Relaxed surfaces of FeAuPd2 (P4/mmm)

Miller indices refer to the conventional cell with roughly a = 4.0 Å, c = 3.8 Å. A slab's termination, or an adsorbate's site, needn't be the most stable one. Unless it was free, the lattice is the bulk crystal's, which may come from another functional.

A (111) slab (10 Au, 10 Fe and 20 Pd atoms), relaxed in r2SCAN:
40
Lattice="5.4946 0 0 -0.2637 9.6874 0 0 0 23.325" pbc="T T F"
Au 1.434 0.844 7.055
Au 4.049 5.687 7.055
Pd 4.155 0.895 7.165
Pd 2.73 3.243 7.17
Pd 1.276 5.739 7.165
Pd -0.149 8.087 7.17
Fe -0.047 3.231 7.292
Fe 2.568 8.075 7.292
Fe 2.884 1.736 9.326
Fe 0.005 6.58 9.326
Pd 0.16 1.715 9.415
Au 1.438 4.16 9.413
Pd 4.187 4.158 9.401
Pd 2.776 6.558 9.415
Pd 1.308 9.002 9.401
Au 4.053 9.004 9.413
Fe 0.264 0.18 11.663
Pd 3.011 0.18 11.663
Pd 1.571 2.602 11.663
Au 4.319 2.602 11.663
Pd 0.132 5.023 11.663
Fe 2.879 5.023 11.663
Au 1.44 7.445 11.663
Pd 4.187 7.445 11.663
Au 1.705 1.043 13.912
Pd 4.45 1.045 13.924
Pd 2.983 3.489 13.91
Pd 1.571 5.889 13.924
Au 4.32 5.887 13.912
Pd 0.103 8.332 13.91
Fe 0.259 3.467 13.999
Fe 2.874 8.311 13.999
Fe 3.19 1.972 16.033
Fe 0.311 6.816 16.033
Pd 0.413 1.96 16.155
Pd 4.482 4.308 16.16
Pd 3.028 6.804 16.155
Pd 1.603 9.152 16.16
Au 1.709 4.36 16.27
Au 4.325 9.203 16.27

A (212) slab (16 Au, 16 Fe and 32 Pd atoms), relaxed in r2SCAN:
64
Lattice="5.4946 0 0 -0.2637 16.8825 0 0 0 24.6603" pbc="T T F"
Au 1.421 5.151 7.197
Pd 4.094 5.128 7.297
Pd 0.132 2.855 7.914
Pd 2.776 11.188 7.896
Fe 2.839 2.902 8.032
Fe -0.108 11.137 8
Au 1.378 8.895 8.267
Au 4.301 0.564 8.388
Pd 4.104 8.89 8.441
Pd 1.534 0.607 8.5
Pd 0.118 6.626 9.087
Fe 2.862 6.604 9.08
Pd 2.751 15.129 9.115
Fe -0.069 15.17 9.205
Au 1.349 12.85 9.478
Pd 4.13 12.819 9.612
Pd 1.573 4.35 9.839
Au 4.334 4.327 9.879
Fe 2.885 10.391 10.279
Fe 0.27 1.977 10.397
Pd 0.17 10.393 10.374
Pd 3.029 1.988 10.485
Pd 1.616 8.056 10.949
Au 4.358 8.033 11.047
Pd 4.191 16.574 11.042
Au 1.439 16.559 11.071
Pd 0.142 14.196 11.623
Fe 2.873 14.2 11.572
Fe 0.261 5.771 11.759
Pd 3.01 5.752 11.788
Pd 1.607 11.91 12.186
Au 4.339 11.885 12.246
Au 1.682 3.42 12.414
Pd 4.414 3.395 12.475
Fe 0.265 9.533 12.902
Pd 3.012 9.553 12.873
Pd 0.385 1.109 13.036
Fe 3.149 1.104 13.088
Au 1.664 7.272 13.614
Pd 1.568 15.613 13.618
Au 4.319 15.628 13.588
Pd 4.406 7.249 13.712
Pd 2.994 13.316 14.175
Pd 0.357 4.912 14.287
Fe 0.257 13.328 14.263
Fe 3.136 4.913 14.382
Au 1.688 10.978 14.782
Pd 4.449 10.954 14.82
Pd 1.893 2.485 15.048
Au 4.673 2.454 15.183
Fe 0.598 0.134 15.454
Pd 3.272 0.175 15.544
Pd 0.41 8.679 15.574
Fe 3.159 8.701 15.581
Pd 1.918 6.415 16.22
Pd 4.489 14.698 16.16
Au 1.721 14.74 16.272
Au 4.644 6.41 16.394
Fe 3.184 12.403 16.628
Fe 0.635 4.167 16.66
Pd 0.395 12.45 16.746
Pd 3.246 4.116 16.764
Pd 1.927 10.178 17.364
Au 4.601 10.154 17.463

A (100) slab (4 Au, 4 Fe and 8 Pd atoms, net moment 0.2 μB), relaxed in r2SCAN with the first 8 atoms held:
16
Lattice="3.7909 0 0 0 3.9774 0 0 0 28.2499" pbc="T T F"
Fe 0 0 11.131
Pd 1.895 1.989 11.131
Pd 1.895 0 13.127
Au 0 1.989 13.127
Fe 0 0 15.123
Pd 1.895 1.989 15.123
Pd 1.895 0 17.118
Au 0 1.989 17.118
Pd 1.895 1.989 7.131
Fe 0 0 7.218
Pd 1.895 0 9.122
Au 0 1.989 9.129
Pd 1.895 1.989 19.122
Fe 0 0 19.16
Pd 1.895 0 21.019
Au 0 1.989 21.118

A (221) slab (16 Au, 16 Fe and 32 Pd atoms), relaxed in r2SCAN with the first 24 atoms held:
64
Lattice="8.5617 0 0 -3.6955 10.6464 0 0 0 24.1835" pbc="T T F"
Pd 4.45 0.08 10.441
Pd 3.526 2.741 10.441
Pd 2.602 5.403 10.441
Pd 1.678 8.065 10.441
Au 6.129 2.159 11.101
Fe 5.205 4.82 11.101
Au 4.281 7.482 11.101
Fe 3.357 10.144 11.101
Pd 0.169 1.576 11.762
Pd -0.755 4.238 11.762
Pd -1.678 6.899 11.762
Pd -2.602 9.561 11.762
Au 2.772 0.993 12.422
Fe 1.848 3.655 12.422
Au 0.924 6.317 12.422
Fe 0 8.978 12.422
Pd 5.374 0.411 13.082
Pd 4.45 3.072 13.082
Pd 3.526 5.734 13.082
Pd 2.602 8.396 13.082
Fe 7.052 2.49 13.742
Au 6.129 5.151 13.742
Fe 5.205 7.813 13.742
Au 4.281 10.475 13.742
Au 0.931 0.328 7.152
Au -0.916 5.651 7.152
Fe 0.071 2.987 7.378
Fe -1.776 8.31 7.378
Pd 2.601 2.371 7.832
Pd 1.666 5.105 7.821
Pd 0.753 7.694 7.832
Pd -0.182 10.428 7.821
Au 4.286 4.476 8.383
Au 2.439 9.799 8.383
Fe 5.148 1.772 8.574
Fe 3.3 7.095 8.574
Pd 6.834 3.857 9.042
Pd 4.986 9.181 9.042
Pd 7.765 1.199 9.085
Pd 5.917 6.523 9.085
Fe 1.852 0.657 9.723
Fe 0.005 5.98 9.723
Au 0.909 3.323 9.815
Au -0.939 8.647 9.815
Pd 1.1 1.942 14.366
Pd 0.186 4.548 14.365
Pd -0.747 7.265 14.366
Pd -1.662 9.872 14.365
Fe 3.727 1.357 15.13
Au 2.82 4.013 15.097
Fe 1.879 6.68 15.13
Au 0.972 9.336 15.097
Pd 6.327 0.789 15.704
Pd 5.414 3.353 15.705
Pd 4.479 6.113 15.704
Pd 3.566 8.677 15.705
Fe 0.438 0.219 16.218
Fe -1.41 5.542 16.218
Au -0.612 2.818 16.443
Au -2.459 8.141 16.443
Pd 2.009 2.171 16.932
Pd 1.024 4.976 16.913
Pd 0.161 7.495 16.932
Pd -0.823 10.299 16.913
